Relaxed structures: P4/mbm Hf3Ge2(110) on F-43m AlSb(110)

3 cells of Hf3Ge2(110) on 4 of AlSb(110), with [001] along [1-1-1]; the film is strained by +0.4% and −3.4% in the plane and +1.5% along its normal. The learned potential PET-MAD placed the film on the substrate, for up to three pairs of terminations. DFT then relaxed up to 6 Å on each side of the interface, with the rest of the substrate held and the rest of the film rigid, and the same atoms of each slab alone.

The interface (44 Al, 36 Ge, 54 Hf and 44 Sb atoms), relaxed in r2SCAN+rVV10:
178
Lattice="8.7189 6.1652 0 -8.7189 6.1652 0 0 0 51.2" pbc="T T F"
Sb -2.184 1.735 6.856
Sb 2.175 1.735 6.856
Sb -2.184 7.9 6.856
Sb 2.175 7.9 6.856
Al -0.007 0.486 7.666
Al -4.366 6.652 7.666
Al -0.007 6.652 7.666
Al 4.353 6.652 7.666
Al -2.177 3.056 9.183
Al 2.182 3.056 9.183
Al -2.177 9.221 9.183
Al 2.182 9.221 9.183
Sb -4.357 4.606 9.322
Sb 0.002 4.606 9.322
Sb 4.361 4.606 9.322
Sb 0.002 10.772 9.322
Sb -2.178 1.57 11.436
Sb 2.181 1.571 11.436
Sb -2.178 7.736 11.436
Sb 2.181 7.736 11.436
Al -0.001 0.021 11.482
Al -4.36 6.186 11.482
Al -0.001 6.186 11.482
Al 4.359 6.186 11.482
Al -2.18 3.083 13.639
Al 2.18 3.083 13.639
Sb -4.359 4.624 13.639
Sb 0 4.624 13.639
Sb 4.359 4.624 13.639
Al -2.18 9.248 13.639
Al 2.18 9.248 13.639
Sb 0 10.789 13.639
Al 0 0 15.818
Sb -2.18 1.541 15.818
Sb 2.18 1.541 15.818
Al -4.359 6.165 15.818
Al 0 6.165 15.818
Al 4.359 6.165 15.818
Sb -2.18 7.706 15.818
Sb 2.18 7.707 15.818
Al -2.18 3.083 17.998
Al 2.18 3.083 17.998
Sb -4.359 4.624 17.998
Sb 0 4.624 17.998
Sb 4.359 4.624 17.998
Al -2.18 9.248 17.998
Al 2.18 9.248 17.998
Sb 0 10.789 17.998
Al 0 0 20.178
Sb -2.18 1.541 20.178
Sb 2.18 1.541 20.178
Al -4.359 6.165 20.178
Al 0 6.165 20.178
Al 4.359 6.165 20.178
Sb -2.18 7.706 20.178
Sb 2.18 7.707 20.178
Al -2.18 3.083 22.358
Al 2.18 3.083 22.358
Sb -4.359 4.624 22.358
Sb 0 4.624 22.358
Sb 4.359 4.624 22.358
Al -2.18 9.248 22.358
Al 2.18 9.248 22.358
Sb 0 10.789 22.358
Al -0.034 0.099 24.442
Al 4.343 6.144 24.522
Sb -6.502 7.639 24.454
Sb 2.182 7.7 24.5
Sb 6.476 7.734 24.544
Al -4.31 6.128 24.563
Al -0.003 6.119 24.602
Sb -2.162 7.703 24.606
Al 2.242 9.454 26.514
Sb 0.001 10.869 26.546
Al 2.127 2.952 26.627
Sb 4.272 4.521 26.644
Sb -0.034 4.47 26.738
Al -2.297 3.05 26.764
Al -2.126 9.322 26.757
Sb -4.304 4.809 26.894
Sb 1.788 7.578 28.347
Sb 1.933 1.367 28.798
Al 3.831 5.94 28.844
Sb 6.265 7.555 28.887
Al -0.276 11.776 29.005
Al 0.456 5.4 29.223
Al -4.286 6.278 29.313
Sb -1.806 9.183 29.505
Ge -1.878 6.211 30.163
Ge 1.411 9.177 30.315
Ge -4.86 4.138 30.417
Hf 2.412 3.48 30.802
Hf -0.276 1.475 30.878
Hf 5.576 5.465 30.916
Hf 2.521 6.559 31.426
Hf -3.163 2.459 31.587
Hf -6.164 6.484 31.564
Hf -3.467 8.448 31.636
Hf -0.328 10.707 31.643
Hf -0.389 4.454 31.7
Hf -0.409 7.583 32.324
Hf -3.314 5.481 32.425
Hf 2.56 9.611 32.642
Ge 3.963 4.471 32.77
Ge 1.122 2.419 32.878
Ge 6.944 6.571 32.862
Hf 1.562 4.833 34.146
Ge -1.066 5.483 34.14
Hf 4.454 6.885 34.099
Ge 1.82 7.472 34.101
Ge -2.579 7.609 34.129
Hf -2.324 10.291 34.133
Hf -1.326 2.788 34.183
Ge -3.925 3.381 34.171
Ge -5.488 5.584 34.167
Hf -8.098 6.168 34.188
Hf -5.2 8.246 34.169
Ge 0.28 9.66 34.161
Ge 1.083 2.429 35.516
Ge 3.99 4.489 35.494
Ge 6.88 6.527 35.503
Hf -3.278 5.503 35.854
Hf -0.372 7.559 35.854
Hf 2.534 9.614 35.854
Hf -3.279 2.427 36.7
Hf -0.372 4.482 36.7
Hf -6.186 6.532 36.699
Hf 2.534 6.537 36.7
Hf -3.28 8.587 36.699
Hf -0.374 10.642 36.699
Hf -0.374 1.397 37.546
Hf 2.532 3.452 37.546
Hf 5.438 5.507 37.546
Ge -4.731 4.479 37.891
Ge -1.825 6.534 37.891
Ge 1.081 8.589 37.891
Ge 1.848 1.336 39.241
Ge 4.755 3.391 39.241
Ge 0.31 3.514 39.246
Hf -2.312 4.142 39.243
Ge 7.661 5.446 39.241
Ge 3.216 5.569 39.246
Hf 0.594 6.197 39.243
Hf -4.247 6.872 39.241
Ge 6.122 7.624 39.246
Hf 3.501 8.252 39.243
Hf -1.341 8.927 39.241
Hf 1.566 10.982 39.241
Ge -4.732 4.48 40.614
Ge -1.826 6.535 40.614
Ge 1.08 8.59 40.614
Hf -0.374 1.395 40.974
Hf 2.532 3.45 40.974
Hf 5.438 5.505 40.974
Hf -3.277 2.42 41.759
Hf -0.371 4.475 41.759
Hf -6.191 6.539 41.757
Hf 2.536 6.53 41.759
Hf -3.285 8.594 41.757
Hf -0.378 10.649 41.757
Hf -3.282 5.507 42.699
Hf -0.376 7.562 42.699
Hf 2.531 9.617 42.699
Ge 1.079 2.421 43.117
Ge 3.985 4.477 43.117
Ge 6.891 6.532 43.117
Hf -1.427 2.884 44.113
Hf 1.48 4.939 44.113
Hf -8.041 6.072 44.111
Hf 4.386 6.995 44.113
Hf -5.135 8.127 44.111
Hf -2.229 10.182 44.111
Ge -3.994 3.43 44.374
Ge -5.476 5.526 44.373
Ge -1.087 5.485 44.374
Ge 1.819 7.54 44.374
Ge -2.57 7.581 44.373
Ge 0.336 9.636 44.373

The strained slab of P4/mbm Hf3Ge2(110) alone (36 Ge and 54 Hf atoms), relaxed in r2SCAN+rVV10:
90
Lattice="8.7189 6.1652 0 -8.7189 6.1652 0 0 0 28" pbc="T T F"
Ge -4.726 4.475 6.957
Ge -1.82 6.53 6.957
Ge 1.086 8.585 6.957
Hf -0.368 1.392 7.434
Hf 2.538 3.447 7.434
Hf 5.445 5.502 7.434
Hf -3.275 2.424 8.198
Hf -0.369 4.479 8.198
Hf -6.178 6.524 8.199
Hf 2.537 6.534 8.198
Hf -3.272 8.579 8.199
Hf -0.366 10.634 8.199
Hf -3.274 5.502 9.079
Hf -0.368 7.557 9.079
Hf 2.539 9.612 9.079
Ge 1.086 2.419 9.423
Ge 3.992 4.474 9.423
Ge 6.898 6.529 9.423
Hf -1.345 2.773 10.761
Ge -3.951 3.38 10.751
Hf 1.562 4.829 10.761
Ge -1.045 5.435 10.751
Ge -5.503 5.568 10.752
Hf -8.109 6.175 10.762
Hf 4.468 6.884 10.761
Ge 1.861 7.49 10.751
Ge -2.596 7.623 10.752
Hf -5.203 8.23 10.762
Ge 0.31 9.678 10.752
Hf -2.297 10.285 10.762
Ge 1.085 2.42 12.104
Ge 3.991 4.475 12.104
Ge 6.898 6.53 12.104
Hf -3.273 5.499 12.459
Hf -0.366 7.554 12.459
Hf 2.54 9.61 12.459
Hf -3.273 2.423 13.304
Hf -0.367 4.478 13.304
Hf -6.181 6.528 13.304
Hf 2.539 6.533 13.304
Hf -3.275 8.583 13.304
Hf -0.368 10.638 13.304
Hf -0.369 1.393 14.15
Hf 2.538 3.448 14.15
Hf 5.444 5.503 14.15
Ge -4.726 4.475 14.495
Ge -1.819 6.53 14.495
Ge 1.087 8.585 14.495
Ge 1.854 1.332 15.845
Ge 4.76 3.387 15.845
Ge 0.315 3.509 15.85
Hf -2.306 4.138 15.848
Ge 7.667 5.442 15.845
Ge 3.221 5.565 15.85
Hf 0.6 6.193 15.848
Hf -4.241 6.868 15.846
Ge 6.128 7.62 15.85
Hf 3.506 8.248 15.848
Hf -1.335 8.923 15.846
Hf 1.571 10.978 15.846
Ge -4.727 4.476 17.219
Ge -1.821 6.531 17.219
Ge 1.085 8.586 17.219
Hf -0.369 1.391 17.578
Hf 2.538 3.446 17.578
Hf 5.444 5.501 17.578
Hf -3.271 2.416 18.363
Hf -0.365 4.471 18.363
Hf -6.185 6.534 18.362
Hf 2.541 6.526 18.363
Hf -3.279 8.589 18.362
Hf -0.373 10.645 18.362
Hf -3.277 5.503 19.303
Hf -0.37 7.558 19.303
Hf 2.536 9.613 19.303
Ge 1.084 2.417 19.721
Ge 3.99 4.473 19.721
Ge 6.897 6.527 19.721
Hf -1.421 2.88 20.717
Hf 1.485 4.935 20.717
Hf -8.036 6.067 20.715
Hf 4.391 6.99 20.717
Hf -5.13 8.122 20.715
Hf -2.223 10.178 20.715
Ge -3.988 3.426 20.978
Ge -5.471 5.522 20.977
Ge -1.082 5.481 20.978
Ge 1.825 7.536 20.978
Ge -2.565 7.577 20.977
Ge 0.342 9.632 20.977

The interface (44 Al, 36 Ge, 54 Hf and 44 Sb atoms), relaxed in r2SCAN+rVV10:
178
Lattice="8.7189 6.1652 0 -8.7189 6.1652 0 0 0 51.2" pbc="T T F"
Sb -2.184 1.735 6.534
Sb 2.175 1.735 6.534
Sb -2.184 7.9 6.534
Sb 2.175 7.9 6.534
Al -0.007 0.486 7.344
Al -4.366 6.652 7.344
Al -0.007 6.652 7.344
Al 4.353 6.652 7.344
Al -2.177 3.056 8.862
Al 2.182 3.056 8.862
Al -2.177 9.221 8.862
Al 2.182 9.221 8.862
Sb -4.357 4.606 9
Sb 0.002 4.606 9
Sb 4.361 4.606 9
Sb 0.002 10.772 9
Sb -2.178 1.57 11.115
Sb 2.181 1.571 11.115
Sb -2.178 7.736 11.115
Sb 2.181 7.736 11.115
Al -0.001 0.021 11.16
Al -4.36 6.186 11.16
Al -0.001 6.186 11.16
Al 4.359 6.186 11.16
Al -2.18 3.083 13.317
Al 2.18 3.083 13.317
Sb -4.359 4.624 13.317
Sb 0 4.624 13.317
Sb 4.359 4.624 13.317
Al -2.18 9.248 13.317
Al 2.18 9.248 13.317
Sb 0 10.789 13.317
Al 0 0 15.497
Sb -2.18 1.541 15.497
Sb 2.18 1.541 15.497
Al -4.359 6.165 15.497
Al 0 6.165 15.497
Al 4.359 6.165 15.497
Sb -2.18 7.706 15.497
Sb 2.18 7.707 15.497
Al -2.18 3.083 17.677
Al 2.18 3.083 17.677
Sb -4.359 4.624 17.677
Sb 0 4.624 17.677
Sb 4.359 4.624 17.677
Al -2.18 9.248 17.677
Al 2.18 9.248 17.677
Sb 0 10.789 17.677
Al 0 0 19.856
Sb -2.18 1.541 19.856
Sb 2.18 1.541 19.856
Al -4.359 6.165 19.856
Al 0 6.165 19.856
Al 4.359 6.165 19.856
Sb -2.18 7.706 19.856
Sb 2.18 7.707 19.856
Al -2.18 3.083 22.036
Al 2.18 3.083 22.036
Sb -4.359 4.624 22.036
Sb 0 4.624 22.036
Sb 4.359 4.624 22.036
Al -2.18 9.248 22.036
Al 2.18 9.248 22.036
Sb 0 10.789 22.036
Al -4.337 6.11 24.242
Al -8.677 6.183 24.187
Al -0.03 6.161 24.211
Al 4.358 6.168 24.219
Sb -6.492 7.692 24.197
Sb -2.2 7.704 24.179
Sb 2.163 7.673 24.181
Sb 6.561 7.676 24.214
Al -2.304 9.383 26.236
Al 2.219 3.172 26.288
Al 2.212 9.214 26.332
Sb 0.005 10.732 26.323
Sb -4.288 4.484 26.392
Sb -0.02 4.599 26.371
Al -2.1 2.922 26.471
Sb 4.312 4.801 26.493
Sb -2.216 7.714 28.239
Sb -6.395 7.738 28.444
Sb 2.371 7.58 28.513
Al 0.153 12.143 28.523
Al -4.258 6.033 28.553
Al -0.073 6.109 28.575
Sb -1.787 1.779 28.958
Al 4.044 5.444 29.213
Ge -3.949 4.645 30.712
Ge -2.558 8.818 30.704
Hf 6.468 5.369 30.841
Hf 4.535 8.113 30.828
Ge 0.382 10.859 30.759
Hf 0.648 1.232 30.933
Hf 3.488 3.225 30.876
Hf -1.294 4.017 30.919
Ge 1.873 8.759 30.888
Hf 1.556 6.019 30.951
Ge -5.425 6.725 31.035
Ge -1.02 6.674 30.983
Ge -1.789 1.575 32.148
Ge 1.107 3.618 32.096
Ge 4.04 5.693 32.072
Hf -6.137 4.654 32.533
Hf -0.361 8.792 32.486
Hf -3.224 6.729 32.555
Hf -3.236 3.653 33.326
Hf 2.583 7.737 33.344
Hf -3.228 9.812 33.326
Hf -0.339 11.835 33.341
Hf -0.346 5.653 33.424
Hf -6.143 7.751 33.419
Hf -0.336 2.597 34.194
Hf 2.579 4.664 34.163
Hf 5.476 6.709 34.185
Ge 1.113 9.785 34.549
Ge -4.686 5.681 34.572
Ge -1.773 7.755 34.561
Ge 1.892 2.541 35.895
Ge -2.553 2.664 35.899
Ge 4.798 4.596 35.895
Ge 0.353 4.719 35.899
Hf -2.268 5.347 35.897
Hf -7.11 6.023 35.895
Ge 7.704 6.651 35.895
Ge 3.259 6.774 35.899
Hf 0.638 7.402 35.897
Hf -4.204 8.078 35.895
Hf 3.544 9.457 35.897
Hf -1.297 10.133 35.895
Ge -4.69 5.685 37.251
Ge -1.784 7.74 37.251
Ge 1.122 9.795 37.251
Hf -0.329 2.599 37.596
Hf 2.578 4.654 37.596
Hf 5.484 6.709 37.596
Hf -3.237 3.628 38.441
Hf -0.331 5.683 38.441
Hf -6.142 7.743 38.441
Hf 2.576 7.738 38.441
Hf -3.235 9.798 38.441
Hf -0.329 11.853 38.441
Hf -6.143 4.658 39.287
Hf -3.237 6.713 39.287
Hf -0.331 8.768 39.287
Ge -1.782 1.574 39.633
Ge 1.124 3.629 39.633
Ge 4.031 5.684 39.633
Hf 0.639 1.234 40.979
Hf 3.545 3.288 40.979
Hf -1.299 3.973 40.979
Ge -3.908 4.58 40.968
Hf 6.451 5.344 40.979
Hf 1.607 6.028 40.979
Ge -1.002 6.635 40.968
Ge -5.471 6.792 40.968
Hf 4.513 8.083 40.979
Ge 1.904 8.69 40.968
Ge -2.565 8.847 40.968
Ge 0.341 10.902 40.968
Ge -1.783 1.574 42.307
Ge 1.123 3.629 42.307
Ge 4.029 5.684 42.307
Hf -6.144 4.659 42.613
Hf -3.238 6.714 42.613
Hf -0.331 8.769 42.613
Hf -3.242 3.631 43.577
Hf -0.336 5.686 43.577
Hf -6.14 7.733 43.575
Hf 2.571 7.741 43.577
Hf -3.234 9.788 43.575
Hf -0.328 11.843 43.575
Hf -0.335 2.603 44.267
Hf 2.571 4.658 44.267
Hf 5.477 6.713 44.267
Ge -4.684 5.69 44.725
Ge -1.778 7.745 44.725
Ge 1.128 9.8 44.725

The strained slab of P4/mbm Hf3Ge2(110) alone (36 Ge and 54 Hf atoms), relaxed in r2SCAN+rVV10:
90
Lattice="8.7189 6.1652 0 -8.7189 6.1652 0 0 0 28" pbc="T T F"
Ge -3.923 4.593 6.968
Ge -1.017 6.648 6.968
Ge -5.422 6.711 6.967
Ge 1.889 8.703 6.968
Ge -2.516 8.766 6.967
Ge 0.39 10.821 6.967
Hf 0.733 1.085 7.269
Hf 3.639 3.14 7.269
Hf -1.36 4.054 7.269
Hf 6.545 5.196 7.269
Hf 1.546 6.109 7.269
Hf 4.453 8.164 7.269
Ge -1.767 1.542 8.263
Ge 1.139 3.597 8.263
Ge 4.046 5.652 8.263
Hf -6.126 4.624 8.683
Hf -3.22 6.679 8.683
Hf -0.313 8.735 8.683
Hf -3.223 3.605 9.639
Hf -0.316 5.66 9.639
Hf -6.122 7.698 9.638
Hf 2.59 7.715 9.639
Hf -3.216 9.753 9.638
Hf -0.31 11.808 9.638
Hf -0.314 2.57 10.411
Hf 2.592 4.625 10.411
Hf 5.499 6.68 10.411
Ge -4.672 5.652 10.771
Ge -1.766 7.707 10.771
Ge 1.14 9.762 10.771
Ge 1.909 2.509 12.149
Ge 4.815 4.564 12.149
Hf -7.093 5.99 12.15
Ge 7.721 6.619 12.149
Hf -4.187 8.045 12.15
Hf -1.28 10.1 12.15
Ge -2.536 2.631 12.154
Ge 0.37 4.686 12.154
Hf -2.252 5.314 12.152
Ge 3.276 6.742 12.154
Hf 0.655 7.369 12.152
Hf 3.561 9.425 12.152
Ge -4.673 5.652 13.506
Ge -1.767 7.707 13.506
Ge 1.14 9.763 13.506
Hf -0.312 2.566 13.851
Hf 2.595 4.621 13.851
Hf 5.501 6.676 13.851
Hf -3.22 3.595 14.695
Hf -0.313 5.65 14.695
Hf -6.125 7.71 14.696
Hf 2.593 7.705 14.695
Hf -3.218 9.765 14.696
Hf -0.312 11.82 14.696
Hf -6.126 4.625 15.542
Hf -3.22 6.68 15.542
Hf -0.314 8.735 15.542
Ge -1.765 1.542 15.888
Ge 1.141 3.597 15.888
Ge 4.048 5.652 15.888
Hf 0.656 1.201 17.234
Hf 3.562 3.256 17.234
Hf -1.282 3.94 17.234
Ge -3.891 4.547 17.223
Hf 6.468 5.311 17.234
Hf 1.624 5.995 17.234
Ge -0.985 6.602 17.223
Ge -5.454 6.759 17.223
Hf 4.53 8.05 17.234
Ge 1.921 8.657 17.223
Ge -2.548 8.814 17.223
Ge 0.358 10.869 17.223
Ge -1.766 1.541 18.562
Ge 1.14 3.596 18.562
Ge 4.046 5.651 18.562
Hf -6.127 4.626 18.868
Hf -3.221 6.681 18.868
Hf -0.314 8.736 18.868
Hf -3.225 3.598 19.832
Hf -0.319 5.653 19.832
Hf -6.123 7.7 19.83
Hf 2.588 7.708 19.832
Hf -3.217 9.755 19.83
Hf -0.311 11.81 19.83
Hf -0.318 2.571 20.522
Hf 2.588 4.626 20.522
Hf 5.494 6.681 20.522
Ge -4.667 5.658 20.979
Ge -1.761 7.713 20.979
Ge 1.145 9.768 20.979

The interface (44 Al, 36 Ge, 54 Hf and 44 Sb atoms), relaxed in r2SCAN+rVV10:
178
Lattice="8.7189 6.1652 0 -8.7189 6.1652 0 0 0 51.2" pbc="T T F"
Sb -2.184 1.735 6.514
Sb 2.175 1.735 6.514
Sb -2.184 7.9 6.514
Sb 2.175 7.9 6.514
Al -0.007 0.486 7.324
Al -4.366 6.652 7.324
Al -0.007 6.652 7.324
Al 4.353 6.652 7.324
Al -2.177 3.056 8.842
Al 2.182 3.056 8.842
Al -2.177 9.221 8.842
Al 2.182 9.221 8.842
Sb -4.357 4.606 8.981
Sb 0.002 4.606 8.981
Sb 4.361 4.606 8.981
Sb 0.002 10.772 8.981
Al -0.001 0.021 11.14
Sb -2.178 1.57 11.095
Sb 2.181 1.571 11.095
Al -4.36 6.186 11.14
Al -0.001 6.186 11.14
Al 4.359 6.186 11.14
Sb -2.178 7.736 11.095
Sb 2.181 7.736 11.095
Al -2.18 3.083 13.297
Al 2.18 3.083 13.297
Sb -4.359 4.624 13.297
Sb 0 4.624 13.297
Sb 4.359 4.624 13.297
Al -2.18 9.248 13.297
Al 2.18 9.248 13.297
Sb 0 10.789 13.297
Al 0 0 15.477
Sb -2.18 1.541 15.477
Sb 2.18 1.541 15.477
Al -4.359 6.165 15.477
Al 0 6.165 15.477
Al 4.359 6.165 15.477
Sb -2.18 7.706 15.477
Sb 2.18 7.707 15.477
Al -2.18 3.083 17.657
Al 2.18 3.083 17.657
Sb -4.359 4.624 17.657
Sb 0 4.624 17.657
Sb 4.359 4.624 17.657
Al -2.18 9.248 17.657
Al 2.18 9.248 17.657
Sb 0 10.789 17.657
Al 0 0 19.837
Sb -2.18 1.541 19.837
Sb 2.18 1.541 19.837
Al -4.359 6.165 19.837
Al 0 6.165 19.837
Al 4.359 6.165 19.837
Sb -2.18 7.706 19.837
Sb 2.18 7.707 19.837
Al -2.18 3.083 22.016
Al 2.18 3.083 22.016
Sb -4.359 4.624 22.016
Sb 0 4.624 22.016
Sb 4.359 4.624 22.016
Al -2.18 9.248 22.016
Al 2.18 9.248 22.016
Sb 0 10.789 22.016
Al -4.37 6.256 24.078
Sb 2.142 7.636 24.059
Sb -2.14 7.671 24.149
Al -0.039 0.039 24.243
Sb 2.151 1.569 24.225
Al 4.367 6.172 24.187
Sb -2.214 1.615 24.253
Al -0.016 6.023 24.331
Al 2.281 9.545 25.922
Sb 4.511 4.445 26.237
Al -2.291 3.231 26.442
Sb -4.349 4.962 26.367
Al -1.917 8.98 26.478
Sb 0.032 10.812 26.457
Al 2.556 2.643 26.672
Sb 0.195 4.347 26.689
Al -0.213 7.035 27.375
Sb 2.607 7.476 27.533
Sb 6.771 7.387 28.249
Al -4.926 6.971 28.422
Al 4.746 5.591 28.616
Al 0.115 10.946 29.19
Sb -2.782 9.164 29.271
Hf -1.254 4.178 29.621
Ge -3.824 4.859 29.582
Sb 1.325 0.978 29.668
Ge -1.066 6.835 29.704
Ge 1.777 9.013 29.659
Hf 1.503 6.247 29.839
Hf 4.399 8.427 29.752
Ge -1.832 1.847 30.927
Ge 1.119 3.847 30.871
Ge 3.975 5.994 30.944
Hf -6.079 4.946 31.146
Hf -3.31 6.973 31.225
Hf -0.415 9.024 31.271
Hf 8.353 5.958 32.034
Hf 2.551 1.876 32.135
Hf 5.396 3.901 32.055
Hf -3.242 3.933 32.158
Hf -0.419 5.95 32.183
Hf 2.51 8.031 32.17
Hf -0.378 2.904 32.943
Hf 2.483 4.959 32.946
Hf 5.415 7.025 32.947
Ge 1.1 10.121 33.245
Ge -4.759 5.976 33.292
Ge -1.87 8.024 33.297
Ge -1.077 0.782 34.626
Ge 4.733 4.902 34.623
Hf -7.186 6.342 34.638
Hf 0.573 7.701 34.649
Hf -4.281 8.398 34.636
Hf -1.359 10.451 34.592
Ge 1.825 2.846 34.656
Ge -2.604 2.95 34.66
Ge 0.298 5.012 34.67
Hf -2.33 5.634 34.662
Ge 3.2 7.066 34.664
Hf 3.491 9.749 34.653
Ge -4.752 5.986 35.998
Ge -1.846 8.041 35.998
Ge 1.06 10.096 35.998
Hf -0.391 2.9 36.343
Hf 2.515 4.955 36.343
Hf 5.421 7.01 36.343
Hf 2.515 1.878 37.188
Hf -3.299 3.929 37.188
Hf 5.421 3.933 37.188
Hf -0.393 5.983 37.188
Hf 8.327 5.989 37.188
Hf 2.513 8.039 37.188
Hf -6.206 4.958 38.034
Hf -3.3 7.014 38.034
Hf -0.393 9.069 38.034
Ge -1.844 1.875 38.379
Ge 1.062 3.93 38.379
Ge 3.968 5.985 38.379
Hf 0.579 1.532 39.748
Hf 3.485 3.587 39.748
Hf -1.35 4.258 39.701
Ge -3.987 4.902 39.709
Hf 6.392 5.642 39.748
Hf 1.556 6.313 39.701
Ge -1.08 6.957 39.709
Ge -5.525 7.08 39.74
Hf 4.463 8.368 39.701
Ge 1.826 9.013 39.709
Ge -2.619 9.136 39.74
Ge 0.287 11.191 39.74
Ge -1.838 1.865 41.091
Ge 1.068 3.92 41.091
Ge 3.974 5.975 41.091
Hf -6.213 4.966 41.427
Hf -3.306 7.021 41.427
Hf -0.4 9.076 41.427
Hf -3.306 3.937 42.181
Hf -0.4 5.992 42.181
Hf 2.507 8.047 42.181
Hf 2.506 1.876 42.338
Hf 5.412 3.931 42.338
Hf 8.318 5.986 42.338
Hf -0.435 2.961 43.131
Hf 2.471 5.016 43.131
Hf 5.378 7.071 43.131
Ge -4.769 6.005 43.502
Ge -1.862 8.06 43.502
Ge 1.044 10.115 43.502
Hf -2.312 5.616 44.54
Hf 0.595 7.671 44.54
Hf 3.501 9.726 44.54
Ge -2.625 2.975 44.728
Ge 0.281 5.03 44.728
Ge 3.187 7.086 44.728

The strained slab of P4/mbm Hf3Ge2(110) alone (36 Ge and 54 Hf atoms), relaxed in r2SCAN+rVV10:
90
Lattice="8.7189 6.1652 0 -8.7189 6.1652 0 0 0 28.8" pbc="T T F"
Ge -3.989 4.915 6.797
Ge -1.083 6.97 6.797
Ge 1.823 9.025 6.797
Hf -1.406 4.341 7.013
Hf 1.5 6.396 7.013
Hf 4.407 8.451 7.013
Ge -1.831 1.859 8.029
Ge 1.076 3.914 8.029
Ge 3.982 5.969 8.029
Hf -6.149 4.881 8.482
Hf -3.243 6.936 8.482
Hf -0.336 8.991 8.482
Hf 2.516 1.863 9.26
Hf 5.422 3.918 9.26
Hf 8.328 5.973 9.26
Hf -3.296 3.933 9.4
Hf -0.39 5.988 9.4
Hf 2.517 8.043 9.4
Hf -0.388 2.908 10.124
Hf 2.518 4.963 10.124
Hf 5.424 7.018 10.124
Ge -4.756 5.999 10.521
Ge -1.85 8.055 10.521
Ge 1.056 10.11 10.521
Ge -1.079 0.794 11.835
Ge 1.827 2.849 11.835
Ge 4.733 4.904 11.835
Ge -2.603 2.955 11.864
Ge 0.303 5.01 11.864
Hf -2.326 5.64 11.893
Hf -7.187 6.354 11.859
Ge 3.209 7.065 11.864
Hf 0.581 7.695 11.893
Hf -4.281 8.409 11.859
Hf 3.487 9.75 11.893
Hf -1.374 10.464 11.859
Ge -4.751 5.99 13.214
Ge -1.845 8.045 13.214
Ge 1.062 10.1 13.214
Hf -0.39 2.904 13.559
Hf 2.517 4.959 13.559
Hf 5.423 7.014 13.559
Hf 2.516 1.883 14.404
Hf -3.298 3.933 14.404
Hf 5.423 3.938 14.404
Hf -0.391 5.988 14.404
Hf 8.329 5.993 14.404
Hf 2.515 8.043 14.404
Hf -6.204 4.963 15.25
Hf -3.298 7.018 15.25
Hf -0.392 9.073 15.25
Ge -1.843 1.879 15.595
Ge 1.064 3.934 15.595
Ge 3.97 5.989 15.595
Hf -1.348 4.262 16.917
Ge -3.985 4.907 16.925
Hf 1.558 6.317 16.917
Ge -1.079 6.962 16.925
Hf 4.464 8.372 16.917
Ge 1.828 9.017 16.925
Hf 0.581 1.536 16.964
Hf 3.487 3.592 16.964
Hf 6.393 5.647 16.964
Ge -5.524 7.085 16.956
Ge -2.618 9.14 16.956
Ge 0.289 11.195 16.956
Ge -1.837 1.869 18.307
Ge 1.07 3.924 18.307
Ge 3.976 5.979 18.307
Hf -6.211 4.971 18.643
Hf -3.305 7.025 18.643
Hf -0.399 9.081 18.643
Hf -3.304 3.941 19.397
Hf -0.398 5.996 19.397
Hf 2.508 8.051 19.397
Hf 2.507 1.88 19.554
Hf 5.413 3.935 19.554
Hf 8.32 5.99 19.554
Hf -0.433 2.965 20.347
Hf 2.473 5.02 20.347
Hf 5.379 7.075 20.347
Ge -4.767 6.009 20.718
Ge -1.861 8.064 20.718
Ge 1.046 10.119 20.718
Hf -2.31 5.62 21.756
Hf 0.596 7.675 21.756
Hf 3.502 9.73 21.756
Ge -2.624 2.98 21.944
Ge 0.282 5.035 21.944
Ge 3.189 7.09 21.944
